Relaxed surfaces of Sr17Ti14O45 (Pmm2)

Miller indices refer to the conventional cell with roughly a = 32.2 Å, b = 3.9 Å, c = 7.8 Å. A slab's termination, or an adsorbate's site, needn't be the most stable one. Unless it was free, the lattice is the bulk crystal's, which may come from another functional.

A (211) slab (180 O, 68 Sr and 56 Ti atoms), relaxed in r2SCAN+U with the first 113 atoms held:
304
Lattice="8.7408 0 0 3.5021 32.9735 0 0 0 29.1134" pbc="T T F"
Sr 0.862 7.605 12.035
Sr 7.998 32.563 12.156
O 5.223 9.479 12.437
Ti 3.494 13.517 12.429
O 7.849 13.518 12.421
O 10.472 17.492 12.389
O 4.352 21.548 12.374
Ti 8.732 21.542 12.377
O 6.974 25.684 12.376
O 8.726 1.611 12.523
O 2.601 5.489 12.466
Ti 6.981 5.493 12.472
Sr 5.501 29.976 12.554
O 8.628 23.433 12.734
Sr 11.338 27.163 12.694
O 3.492 15.43 12.843
Sr 6.116 19.424 12.816
O 5.05 32.336 12.835
Sr 4.363 3.432 12.922
O 7.018 7.417 12.909
Sr 9.604 11.424 12.865
O 7.846 17.335 13.248
O 10.474 21.42 13.243
O 4.363 25.392 13.214
Ti 8.743 25.384 13.217
O 8.723 5.245 13.31
O 2.603 9.32 13.299
Ti 6.989 9.321 13.308
O 5.224 13.333 13.274
Ti 3.488 17.338 13.255
Ti 1.766 1.26 13.359
O 6.108 1.344 13.363
O 3.43 19.263 13.644
Sr 6.114 23.231 13.642
Sr 4.365 7.238 13.749
O 6.957 11.24 13.708
Sr 9.604 15.239 13.693
O 8.831 27.219 13.661
O 1.816 3.192 13.804
Sr 11.338 32.478 13.848
O 10.477 25.053 14.033
O 2.6 13.147 14.129
Ti 6.983 13.146 14.135
O 5.223 17.187 14.111
O 7.853 21.148 14.08
Ti 3.499 21.163 14.091
O 3.472 0.982 14.172
Ti 1.747 5.127 14.189
O 6.102 5.145 14.185
O 8.721 9.174 14.163
O 6.957 15.058 14.537
Sr 9.603 19.059 14.522
O 3.568 23.083 14.543
Sr 6.247 27.045 14.538
Sr 7.864 3.083 14.639
O 1.679 7.041 14.57
Sr 4.362 11.049 14.576
O 8.831 32.026 14.704
O 5.714 29.489 14.795
O 5.222 20.901 14.917
O 7.859 24.948 14.908
Ti 3.517 25.026 14.939
O 3.471 5.023 15.049
Ti 1.737 8.954 15.015
O 6.095 8.96 15.01
O 8.72 12.962 14.985
O 2.603 16.974 14.962
Ti 6.989 16.97 14.968
O 0.861 0.901 15.056
Ti 5.241 0.906 15.062
O 3.299 26.97 15.25
Sr 9.615 22.836 15.349
O 5.126 2.881 15.432
O 1.741 10.862 15.431
Sr 4.362 14.871 15.406
O 7.018 18.868 15.395
Sr 7.852 6.863 15.454
Sr 6.247 31.82 15.575
Ti 1.743 12.774 15.847
O 6.098 12.776 15.84
O 8.721 16.749 15.808
O 2.601 20.806 15.792
Ti 6.981 20.799 15.796
O 5.223 24.942 15.795
O 6.975 0.869 15.942
O 0.85 4.746 15.885
Ti 5.23 4.751 15.891
O 3.472 8.737 15.856
Sr 3.75 29.234 15.973
Sr 9.587 26.421 16.113
Sr 4.365 18.682 16.234
O 6.877 22.691 16.153
Sr 2.612 2.689 16.341
O 5.267 6.675 16.328
Sr 7.852 10.682 16.284
O 1.741 14.687 16.262
O 12.04 31.594 16.254
Ti 6.992 24.642 16.636
O 11.353 24.649 16.633
O 6.972 4.503 16.729
Ti 5.238 8.579 16.726
O 9.593 8.578 16.718
O 3.473 12.591 16.693
O 6.095 16.593 16.667
Ti 10.478 16.596 16.674
O 8.723 20.677 16.661
Ti 8.755 0.517 16.777
O 4.357 0.602 16.782
O 5.206 10.498 17.127
Sr 7.852 14.497 17.112
O 10.42 18.521 17.062
Sr 4.363 22.489 17.06
O 7.08 26.477 17.08
O 4.524 9.615 7.236
O 8.113 1.376 7.337
Ti 2.142 18.881 7.972
Sr 2.798 4.414 8.055
O 8.975 4.451 8.076
Ti 7.145 26.915 8.139
O 6.441 28.512 8.123
O 4.856 12.632 8.204
O 6.215 18.418 8.213
O 8.782 22.37 8.221
O 11.576 26.785 8.211
Sr 10.186 28.965 8.184
O 9.355 31.052 8.19
O 1.167 10.396 8.313
Ti 5.289 10.707 8.295
O 10.841 20.598 8.262
O 4.522 2.492 8.358
Ti 8.806 2.607 8.36
O 6.996 6.338 8.424
O 9.317 18.25 8.352
Sr 6.219 0.473 8.629
Sr 2.76 8.471 8.662
Sr 7.788 16.343 8.705
Sr 4.348 24.252 8.747
O 8.795 26.959 8.767
Sr 7.216 30.881 8.896
O 1.747 2.246 9.01
O 4.234 6.193 9.001
O 6.954 10.263 8.968
O 5.132 15.997 8.971
Ti 10.317 22.378 9.028
O 6.045 22.457 9.034
Ti 8.585 6.215 9.088
O 9.742 14.396 9.097
O 3.269 18.138 9.1
Sr 7.626 20.307 9.146
O 10.527 24.31 9.091
Ti 5.307 14.183 9.159
O 6.147 25.979 9.26
O 8.873 8.095 9.418
Sr 2.473 12.125 9.447
Sr 5.998 4.303 9.558
Ti 8.798 10.024 9.618
Sr 4.413 27.944 9.573
O 3.406 0.069 9.665
Ti 5.286 18.122 9.66
Ti 10.638 26.147 9.671
Ti 3.61 1.947 9.841
O 1.775 5.968 9.761
O 4.334 10.262 9.819
O 6.971 14.131 9.801
O 7.828 2.309 9.889
O 3.479 22.306 9.861
O 5.184 19.955 10.231
Sr 6.146 7.961 10.257
O 8.787 11.993 10.319
Sr 7.807 23.855 10.257
O 3.521 3.936 10.4
Sr 2.622 15.947 10.401
O 10.714 28.101 10.417
Sr 0.915 0.3 10.547
Ti 5.214 21.859 10.52
Ti 8.848 13.806 10.564
O 4.299 13.961 10.626
O 6.974 17.825 10.649
O 3.544 25.821 10.606
Ti 3.491 5.907 10.659
O 9.689 21.998 10.688
O 5.231 1.735 10.842
O 7.985 5.747 10.776
O 1.746 9.918 10.81
O 8.795 15.969 10.982
O 3.475 7.855 11.079
O 5.353 23.9 11.132
Sr 2.742 19.849 11.238
O 7.358 30.167 11.167
O 10.674 32.838 11.191
Sr 6.277 11.656 11.289
Sr 8.225 27.948 11.346
Sr 0.993 3.831 11.361
O 7.029 21.634 11.444
O 9.586 25.718 11.366
O 5.286 5.794 11.546
O 4.368 17.622 11.521
Ti 3.434 9.693 11.639
O 7.813 9.674 11.58
O 1.749 13.765 11.59
O 2.562 1.689 11.666
Ti 6.96 1.685 11.675
Ti 8.651 17.681 11.679
O 8.868 19.596 11.723
Ti 5.257 25.69 11.672
O 5.175 27.657 11.794
O 6.863 3.624 12.045
O 3.504 11.663 11.989
Sr 2.638 23.542 12.026
Sr 6.096 15.581 12.109
Sr 9.488 31.534 17.114
O 8.742 2.431 17.19
Sr 2.628 6.427 17.209
O 8.702 24.319 17.401
Ti 5.241 12.383 17.522
O 9.633 12.465 17.548
O 6.13 20.436 17.475
Ti 10.501 20.457 17.512
O 1.675 0.353 17.59
Ti 8.774 4.334 17.575
O 4.392 4.419 17.589
O 6.918 8.405 17.63
O 3.402 16.394 17.569
Sr 5.951 2.386 17.897
Sr 2.499 10.292 17.886
Sr 7.739 18.36 17.861
O 10.557 22.259 17.949
O 6.884 31.299 17.864
O 5.174 14.254 18.024
Sr 4.475 26.313 17.95
O 8.659 6.236 18.08
O 6.059 24.115 18.23
O 4.043 28.796 18.244
O 6.962 12.232 18.343
O 9.443 16.316 18.33
O 3.471 20.138 18.276
O 1.728 4.196 18.373
O 4.219 8.326 18.396
O 7.855 0.105 18.54
Ti 8.73 8.155 18.543
Ti 5.229 16.202 18.531
Ti 10.515 24.332 18.548
O 9.393 29.536 18.453
Ti 3.404 0.161 18.606
O 10.315 26.23 18.704
O 8.792 10.153 18.795
O 5.282 18.111 18.752
Sr 7.774 22.197 18.84
Sr 4.332 31.176 18.844
O 3.454 2.077 18.869
Sr 2.584 14.168 18.904
Sr 6.074 6.096 18.959
O 4.371 11.865 19.299
O 9.612 19.916 19.258
O 3.444 24.1 19.316
O 7.895 3.834 19.355
O 1.676 8.022 19.44
Ti 8.629 12.081 19.395
O 6.907 16.027 19.422
Ti 5.09 20.151 19.386
O 8.74 32.652 19.432
Ti 3.44 3.98 19.564
Sr 2.697 17.851 19.609
Sr 7.911 25.622 19.58
Sr 10.961 28.409 19.606
O 3.372 5.96 19.75
Sr 6.201 9.781 19.672
O 8.557 13.985 19.724
O 4.949 21.961 19.657
Sr 1.031 1.89 19.762
Sr 7.763 30.387 19.77
O 9.541 23.732 19.924
Ti 8.863 15.879 20.035
Ti 5.334 24.068 19.972
O 5.952 32.586 20.036
Ti 3.635 7.83 20.085
O 4.425 15.899 20.134
O 5.462 25.883 20.13
Ti 10.445 32.821 20.112
O 5.282 3.829 20.206
O 7.944 7.93 20.176
O 6.934 19.92 20.192
O 1.705 11.91 20.258
Sr 0.754 5.581 20.518
Sr 6 13.601 20.474
Sr 2.435 21.779 20.481
O 11.097 31.256 20.585
O 1.701 15.733 20.707
O 5.217 7.725 20.763
Ti 3.422 11.495 20.841
O 7.695 11.487 20.826
O 4.197 19.459 20.802
Ti 8.656 19.542 20.792
O 6.83 23.624 20.762
O 7.359 1.49 20.944
Ti 6.946 3.382 20.889
O 2.313 3.66 20.864
O 8.49 17.666 20.916
O 3.239 9.633 20.991
Sr 5.918 17.686 21.129
Sr 9.433 9.646 21.164
O 7.725 4.482 21.933
O 4.289 12.518 21.921
O 9.496 20.552 21.894

A (203) slab (180 O, 68 Sr and 56 Ti atoms), relaxed in r2SCAN+U with the first 116 atoms held:
304
Lattice="3.9122 0 0 0 97.9236 0 0 0 25.7086" pbc="T T F"
Sr 0 1.295 10.89
Sr 1.956 11.685 10.897
Sr 1.956 84.882 10.929
O 0 23.566 10.99
Sr 1.956 60.148 10.977
O 0 9.817 11.179
O 1.956 21.63 11.249
Ti 0 46.35 11.224
O 1.956 46.342 11.215
Ti 0 71.031 11.202
O 1.956 71.096 11.183
O 0 82.953 11.232
Ti 0 21.641 11.268
O 0 58.164 11.279
Ti 0 94.901 11.323
O 1.956 94.887 11.293
Sr 1.956 7.84 11.518
O 0 19.7 11.546
O 0 44.401 11.474
Sr 1.956 56.303 11.6
O 0 69.183 11.601
Sr 1.956 81.027 11.552
Sr 1.956 31.305 11.657
O 0 92.953 11.696
O 0 5.736 11.84
O 1.956 42.471 11.839
Ti 0 17.777 11.887
O 1.956 17.775 11.876
Ti 0 42.487 11.861
O 0 54.413 11.886
O 0 79.127 11.852
Ti 0 90.993 11.935
O 1.956 91.001 11.909
O 0 29.553 11.957
O 1.956 1.489 12.091
O 0 15.844 12.17
Sr 1.956 52.453 12.22
Sr 1.956 77.169 12.175
O 0 89.054 12.171
Sr 1.956 3.996 12.289
Sr 1.956 27.692 12.272
O 0 40.552 12.252
O 0 64.328 12.386
Ti 0 13.914 12.518
O 1.956 13.919 12.496
O 0 25.882 12.546
Ti 0 38.586 12.512
O 1.956 38.589 12.479
O 0 50.52 12.516
O 0 75.159 12.495
Ti 0 87.127 12.548
O 1.956 87.131 12.537
O 0 36.607 12.586
Ti 0 62.449 12.59
O 1.956 62.381 12.592
Sr 1.956 48.591 12.844
O 0 60.445 12.784
Sr 1.956 73.354 12.806
O 0 11.999 12.861
Sr 1.956 23.873 12.876
O 0 85.2 12.865
Ti 0 10.045 13.135
O 1.956 10.068 13.126
O 0 46.626 13.145
O 0 71.489 13.093
Sr 1.956 97.096 13.069
O 0 21.913 13.186
O 1.956 58.54 13.205
Ti 0 58.564 13.206
Ti 0 83.268 13.179
O 1.956 83.265 13.159
O 0 95.303 13.191
O 0 8.127 13.326
O 0 31.936 13.341
Sr 1.956 69.731 13.36
Sr 1.956 20.015 13.501
Sr 0 34.352 13.462
Sr 1.956 44.742 13.469
O 0 81.335 13.49
Sr 1.956 93.205 13.549
O 0 56.623 13.562
Ti 0 6.164 13.774
O 1.956 6.23 13.755
O 0 18.087 13.804
O 0 42.875 13.751
Ti 0 54.698 13.841
O 1.956 54.687 13.821
Ti 0 79.407 13.796
O 1.956 79.399 13.787
Ti 0 30.035 13.895
O 1.956 30.02 13.865
O 0 91.221 13.851
O 0 77.459 14.046
Sr 1.956 16.161 14.124
Sr 1.956 40.897 14.09
O 0 52.757 14.118
O 0 4.317 14.173
Sr 1.956 64.363 14.229
Sr 1.956 89.36 14.172
O 0 28.086 14.268
O 0 14.26 14.424
O 0 38.793 14.412
O 1.956 50.832 14.448
Ti 0 75.545 14.433
O 1.956 75.528 14.411
Ti 0 26.126 14.507
O 1.956 26.135 14.481
Ti 0 50.834 14.459
O 0 62.61 14.529
O 0 87.47 14.458
Sr 1.956 12.303 14.748
O 0 24.188 14.743
O 1.956 34.546 14.663
O 0 48.901 14.742
O 0 73.609 14.824
Sr 1.956 85.51 14.792
O 1.956 17.45 7.727
O 1.956 42.32 7.751
O 1.956 90.659 7.784
Sr 0 65.958 7.876
Ti 0 17.018 8.047
O 0 29.107 8.025
Ti 0 41.811 8.035
O 0 53.733 8.024
Sr 1.956 55.455 8.02
O 0 78.52 7.991
Sr 1.956 80.151 7.971
Sr 1.956 30.692 8.11
Ti 0 90.248 8.105
Sr 1.956 3.365 8.152
O 0 4.964 8.165
O 0 40.121 8.189
O 0 15.297 8.294
O 0 88.518 8.364
Sr 1.956 51.737 8.543
Sr 1.956 76.399 8.492
O 1.956 13.373 8.624
Sr 1.956 26.959 8.587
O 1.956 38.033 8.587
O 0 74.725 8.587
O 1.956 86.558 8.633
O 0 1.98 8.68
O 0 25.145 8.693
O 0 49.932 8.658
O 1.956 61.827 8.703
O 0 63.799 8.688
Ti 0 13.215 8.751
Ti 0 37.806 8.8
Ti 0 86.47 8.785
O 0 11.411 8.923
Ti 0 61.94 8.877
O 1.956 66.611 8.957
O 0 84.605 9.005
O 1.956 57.815 9.132
O 0 59.837 9.105
Sr 1.956 72.607 9.119
O 1.956 82.609 9.117
Sr 1.956 23.24 9.201
Sr 1.956 47.947 9.159
O 0 70.7 9.248
O 1.956 9.494 9.295
O 0 21.336 9.298
O 0 36.156 9.324
O 0 46.085 9.278
O 0 94.438 9.325
Sr 1.956 96.283 9.279
Ti 0 9.463 9.407
O 0 56.026 9.429
O 0 80.82 9.395
Ti 0 82.731 9.433
Ti 0 58.05 9.46
O 0 7.567 9.617
Ti 0 5.699 9.742
O 0 17.563 9.744
O 0 31.246 9.69
Sr 1.956 44.222 9.709
Sr 1.956 19.577 9.762
O 0 42.3 9.784
O 0 90.815 9.796
Sr 1.956 92.761 9.837
Sr 1.956 68.907 9.858
O 1.956 78.838 9.949
O 1.956 5.15 10.045
Ti 0 29.286 10.013
O 1.956 29.278 10.022
Ti 0 54.005 9.977
O 1.956 54.071 9.981
Ti 0 78.694 9.958
O 0 27.39 10.222
Sr 1.956 40.144 10.25
Sr 1.956 15.498 10.324
O 0 52.155 10.279
O 0 76.895 10.253
Sr 1.956 64.095 10.433
Sr 1.956 88.719 10.385
O 0 13.61 10.529
O 0 38.546 10.484
O 1.956 74.957 10.53
Ti 0 25.444 10.644
O 1.956 25.476 10.621
Ti 0 50.165 10.591
O 1.956 50.211 10.578
Ti 0 74.849 10.556
O 0 86.822 10.559
O 0 62.088 10.66
O 0 73.008 10.742
O 0 96.771 10.737
O 0 48.286 10.903
Sr 1.956 36.544 11.017
O 0 10.357 14.995
Sr 1.956 60.768 15.017
O 1.956 71.716 14.998
O 0 83.637 14.998
O 0 97.439 14.966
O 1.956 22.282 15.096
O 1.956 46.988 15.087
O 0 58.946 15.088
O 1.956 95.461 15.145
Ti 0 22.2 15.231
Ti 0 47.034 15.169
O 0 69.74 15.217
Ti 0 71.663 15.155
O 0 93.558 15.318
Ti 0 95.408 15.255
O 0 20.339 15.37
O 0 45.062 15.413
Sr 1.956 8.49 15.54
O 0 6.729 15.643
Sr 1.956 56.903 15.607
Sr 1.956 81.625 15.594
O 1.956 18.435 15.689
Sr 1.956 32.318 15.672
O 1.956 43.156 15.683
O 0 55.061 15.727
O 0 79.788 15.676
O 1.956 91.661 15.692
O 0 30.572 15.797
Ti 0 43.15 15.786
O 0 64.886 15.832
Sr 1.956 4.774 16.037
Ti 0 18.327 16.021
Ti 0 91.484 16.027
O 0 16.381 16.075
O 0 41.223 16.087
O 0 89.606 16.123
Ti 0 38.821 16.218
Ti 0 14.519 16.281
O 1.956 14.492 16.273
Sr 1.956 28.061 16.306
O 0 50.938 16.348
O 0 75.736 16.306
Ti 0 87.701 16.324
O 1.956 87.722 16.273
O 0 26.283 16.386
Sr 1.956 52.962 16.387
Ti 0 63 16.353
Sr 1.956 77.643 16.392
Sr 1.956 24.398 16.525
Sr 1.956 49.289 16.524
O 1.956 63.085 16.468
Sr 1.956 73.953 16.463
O 0 12.625 16.636
O 1.956 39.326 16.634
Sr 1.956 97.379 16.561
O 0 33.71 16.714
O 0 85.866 16.696
O 1.956 10.738 16.834
Sr 1.956 35.425 16.771
O 0 37.201 16.812
O 0 61.171 16.774
O 1.956 83.96 16.829
Ti 0 10.674 16.865
Ti 0 83.878 16.887
O 0 22.613 17.044
O 0 47.26 17.028
Ti 0 59.125 16.971
O 1.956 59.239 16.993
O 0 71.898 17.007
Sr 1.956 45.403 17.137
Sr 1.956 70.139 17.067
O 0 95.778 17.117
Sr 1.956 20.516 17.237
Sr 0 66.81 17.249
O 0 8.884 17.315
O 0 57.369 17.333
O 0 82.118 17.288
Sr 1.956 93.641 17.272
Ti 0 6.755 17.509
O 0 4.962 17.563
O 1.956 6.879 17.594
O 0 19.029 17.634
Ti 0 30.514 17.647
Sr 1.956 41.556 17.582
Ti 0 55.216 17.605
O 1.956 55.398 17.65
O 1.956 67.929 17.639
Ti 0 79.952 17.564
O 1.956 80.134 17.604
O 0 92.231 17.634
O 0 43.446 17.651
O 1.956 30.937 17.838
O 0 28.837 17.856
O 0 53.504 17.904
O 0 78.251 17.891

A (201) slab (180 O, 68 Sr and 56 Ti atoms), relaxed in r2SCAN+U with the first 132 atoms held:
304
Lattice="7.8244 0 0 0 35.8145 0 0 0 29.583" pbc="T T F"
Ti 0 12.445 11.94
Ti 3.912 12.445 11.94
O 0 16.77 11.993
O 3.912 16.77 11.993
Ti 0 21.213 12.019
O 1.956 21.203 12.013
Ti 3.912 21.213 12.019
O 5.868 21.203 12.013
O 0 25.578 12.059
O 3.912 25.578 12.059
O 1.956 29.945 12.112
O 5.868 29.945 12.112
Ti 0 29.961 12.127
Ti 3.912 29.961 12.127
O 0 34.39 12.133
O 3.912 34.39 12.133
Ti 0 2.941 12.232
O 1.956 2.919 12.206
Ti 3.912 2.941 12.232
O 5.868 2.919 12.206
Sr 1.956 15.131 12.809
Sr 5.868 15.131 12.809
O 0 19.419 12.818
O 3.912 19.419 12.818
O 0 10.79 12.853
O 3.912 10.79 12.853
Sr 1.956 23.826 12.927
Sr 5.868 23.826 12.927
O 0 28.182 12.95
O 3.912 28.182 12.95
Sr 1.956 32.561 13.026
Sr 5.868 32.561 13.026
O 0 1.182 13.148
O 3.912 1.182 13.148
Sr 1.956 5.545 13.274
Sr 5.868 5.545 13.274
O 0 13.427 13.619
O 3.912 13.427 13.619
Ti 0 17.696 13.738
O 1.956 17.674 13.722
Ti 3.912 17.696 13.738
O 5.868 17.674 13.722
O 0 22.03 13.78
O 3.912 22.03 13.78
Ti 0 26.437 13.829
O 1.956 26.432 13.819
Ti 3.912 26.437 13.829
O 5.868 26.432 13.819
O 0 3.863 13.905
O 3.912 3.863 13.905
O 0 30.773 13.886
O 3.912 30.773 13.886
Ti 0 35.188 13.94
O 1.956 35.188 13.913
Ti 3.912 35.188 13.94
O 5.868 35.188 13.913
Sr 1.956 11.82 14.381
Sr 5.868 11.82 14.381
Sr 1.956 20.318 14.631
Sr 5.868 20.318 14.631
O 0 15.955 14.669
O 3.912 15.955 14.669
O 0 24.667 14.656
O 3.912 24.667 14.656
Sr 1.956 29.045 14.732
Sr 5.868 29.045 14.732
O 0 33.399 14.723
O 3.912 33.399 14.723
Sr 1.956 1.956 14.851
Sr 5.868 1.956 14.851
O 0 6.365 15
O 3.912 6.365 15
O 0 18.61 15.438
O 3.912 18.61 15.438
Ti 0 14.146 15.483
O 1.956 14.14 15.45
Ti 3.912 14.146 15.483
O 5.868 14.14 15.45
Ti 0 22.919 15.543
O 1.956 22.917 15.521
Ti 3.912 22.919 15.543
O 5.868 22.917 15.521
O 0 27.285 15.577
O 3.912 27.285 15.577
Ti 0 31.661 15.638
O 1.956 31.662 15.626
Ti 3.912 31.661 15.638
O 5.868 31.662 15.626
O 0 0.142 15.71
O 3.912 0.142 15.71
Ti 0 4.623 15.735
Ti 3.912 4.623 15.735
O 1.956 4.558 15.756
O 5.868 4.558 15.756
O 0 12.272 16.122
O 3.912 12.272 16.122
Sr 1.956 16.813 16.33
Sr 5.868 16.813 16.33
O 0 21.183 16.421
O 3.912 21.183 16.421
Sr 1.956 25.532 16.437
Sr 5.868 25.532 16.437
O 0 2.76 16.496
O 3.912 2.76 16.496
O 0 29.906 16.495
O 3.912 29.906 16.495
Sr 1.956 34.266 16.552
Sr 5.868 34.266 16.552
Sr 1.956 6.927 16.755
Sr 5.868 6.927 16.755
O 0 14.89 17.243
O 3.912 14.89 17.243
Ti 0 19.39 17.246
O 1.956 19.409 17.231
Ti 3.912 19.39 17.246
O 5.868 19.409 17.231
O 0 23.798 17.269
O 3.912 23.798 17.269
O 1.956 28.137 17.332
O 5.868 28.137 17.332
Ti 0 1.079 17.441
O 1.956 1.056 17.447
Ti 3.912 1.079 17.441
O 5.868 1.056 17.447
Ti 0 28.146 17.351
Ti 3.912 28.146 17.351
O 0 32.538 17.369
O 3.912 32.538 17.369
O 0 5.334 17.546
O 3.912 5.334 17.546
Sr 0 10.363 17.609
Sr 3.912 10.363 17.609
Sr 1.956 25.357 7.96
O 5.868 19.774 8.147
O 1.956 28.154 8.067
Sr 1.956 34.249 8.066
O 0.011 2.976 8.192
O 3.902 2.976 8.192
O 1.956 10.784 8.196
O 5.868 10.784 8.196
O 1.956 19.764 8.196
O 5.868 28.454 8.211
O 1.956 0.96 8.419
O 3.913 14.815 8.565
O 7.823 14.815 8.565
Ti 3.921 19.419 8.608
Ti 7.816 19.419 8.608
O 0.2 23.733 8.647
O 3.712 23.733 8.647
Ti 3.944 28.127 8.643
Ti 7.793 28.127 8.643
O 5.868 1.126 8.743
Ti 0 10.56 8.671
Ti 3.912 10.56 8.671
O 0.143 32.409 8.746
O 3.77 32.409 8.746
Ti 3.928 1.285 8.772
Ti 7.808 1.285 8.772
O 3.917 26.475 9.233
O 7.819 26.475 9.233
Sr 1.956 13.462 9.319
Sr 5.868 13.46 9.318
O 3.923 17.884 9.386
O 7.814 17.884 9.386
Sr 5.868 22.237 9.382
O 0.068 35.113 9.364
O 3.844 35.113 9.364
Sr 1.956 22.128 9.527
Sr 5.868 31.157 9.48
Sr 5.868 3.503 9.643
Sr 1.956 3.476 9.665
O 0 9.129 9.656
O 3.912 9.129 9.656
Sr 1.956 31.058 9.692
O 0 11.766 9.964
O 3.912 11.766 9.964
Ti 3.914 15.815 10.016
Ti 7.823 15.815 10.016
O 3.943 20.529 10.022
O 7.794 20.529 10.022
O 0.063 29.033 10.135
O 3.849 29.033 10.135
O 1.956 15.969 10.218
O 5.868 15.962 10.224
Ti 3.941 24.63 10.27
Ti 7.795 24.63 10.27
O 5.868 24.665 10.332
O 1.956 24.87 10.343
Ti 3.948 33.525 10.281
Ti 7.789 33.525 10.281
Sr 0.001 6.8 10.414
Sr 3.911 6.8 10.414
O 0.079 1.804 10.529
O 3.833 1.804 10.529
O 1.956 33.439 10.484
O 5.868 33.386 10.478
O 3.915 4.557 11.096
O 7.821 4.557 11.096
O 0.003 14.196 11.082
O 3.91 14.196 11.082
Sr 1.956 18.309 11.224
Sr 5.868 18.325 11.227
O 0.022 22.962 11.187
O 3.89 22.962 11.187
O 3.925 31.594 11.268
O 7.811 31.594 11.268
Sr 1.956 0.171 11.442
Sr 5.868 0.19 11.389
Sr 1.956 9.736 11.401
Sr 5.868 9.735 11.401
Sr 1.956 27.275 11.413
Sr 5.868 27.273 11.408
O 1.956 7.37 11.542
O 5.868 7.37 11.541
O 1.956 12.391 11.84
O 5.868 12.393 11.839
O 3.964 8.106 18.043
O 7.772 8.106 18.043
Sr 1.956 13.285 18.107
Sr 5.868 13.308 18.076
O 0 17.605 18.06
O 3.912 17.605 18.06
Sr 1.956 22.11 18.143
Sr 5.868 22.11 18.143
O 0.012 26.355 18.157
O 3.9 26.355 18.157
Sr 5.868 3.678 18.33
Sr 5.868 30.923 18.258
Sr 1.956 30.989 18.334
O 3.943 35.217 18.345
O 7.794 35.217 18.345
Sr 1.956 3.63 18.394
O 5.868 10.962 18.687
O 1.956 10.893 18.76
O 1.956 15.864 18.95
O 5.868 15.859 18.949
Ti 0.001 15.883 19
Ti 3.911 15.883 19
O 0 20.278 18.969
O 3.912 20.278 18.969
O 1.956 24.572 19.028
O 5.868 24.582 19.023
O 4.015 2.157 19.119
O 7.722 2.157 19.119
O 1.956 6.47 19.144
Ti 0 24.775 19.099
Ti 3.912 24.775 19.099
O 4.019 28.966 19.078
O 7.718 28.966 19.078
O 5.868 33.381 19.07
O 1.956 33.498 19.129
O 5.868 6.323 19.197
Ti 0.027 33.489 19.305
Ti 3.886 33.489 19.305
Ti 0.044 6.311 19.364
Ti 3.868 6.311 19.364
O 0.007 14.041 19.822
O 3.905 14.041 19.822
Sr 5.868 8.735 19.863
O 3.915 22.864 20.021
O 7.822 22.864 20.021
O 3.971 31.646 20.002
O 7.766 31.646 20.002
Sr 1.956 8.69 20.115
Sr 5.868 0.155 20.249
Sr 1.956 18.442 20.211
Sr 5.868 18.433 20.222
O 0.008 4.779 20.33
O 3.904 4.779 20.33
Sr 1.956 27.357 20.456
Sr 5.868 27.41 20.454
Ti 3.914 20.953 20.678
Ti 7.823 20.953 20.678
Ti 0.025 29.806 20.73
Ti 3.887 29.806 20.73
O 1.956 29.9 20.677
O 4.015 7.548 20.795
O 7.722 7.548 20.795
O 3.915 16.485 20.781
O 7.821 16.485 20.781
Sr 1.956 35.73 20.805
Ti 0.03 2.696 20.872
Ti 3.883 2.696 20.872
O 1.956 2.862 20.856
O 1.956 21.271 20.943
O 5.868 21.27 20.947
O 0.002 25.358 20.856
O 3.911 25.358 20.856
O 4.101 34.213 20.937
O 7.636 34.213 20.937
O 5.868 30.07 21.003
O 5.868 3.159 21.118
Sr 5.868 14.883 21.142
Sr 1.956 14.903 21.153
Sr 1.956 23.761 21.304
Sr 5.868 23.77 21.305
O 0.001 19.373 21.467
O 3.911 19.373 21.467
Sr 5.868 32.55 21.466
Sr 5.868 5.508 21.572
O 3.957 1.183 21.7
O 7.78 1.183 21.7
O 0.011 28.289 21.67
O 3.901 28.289 21.67
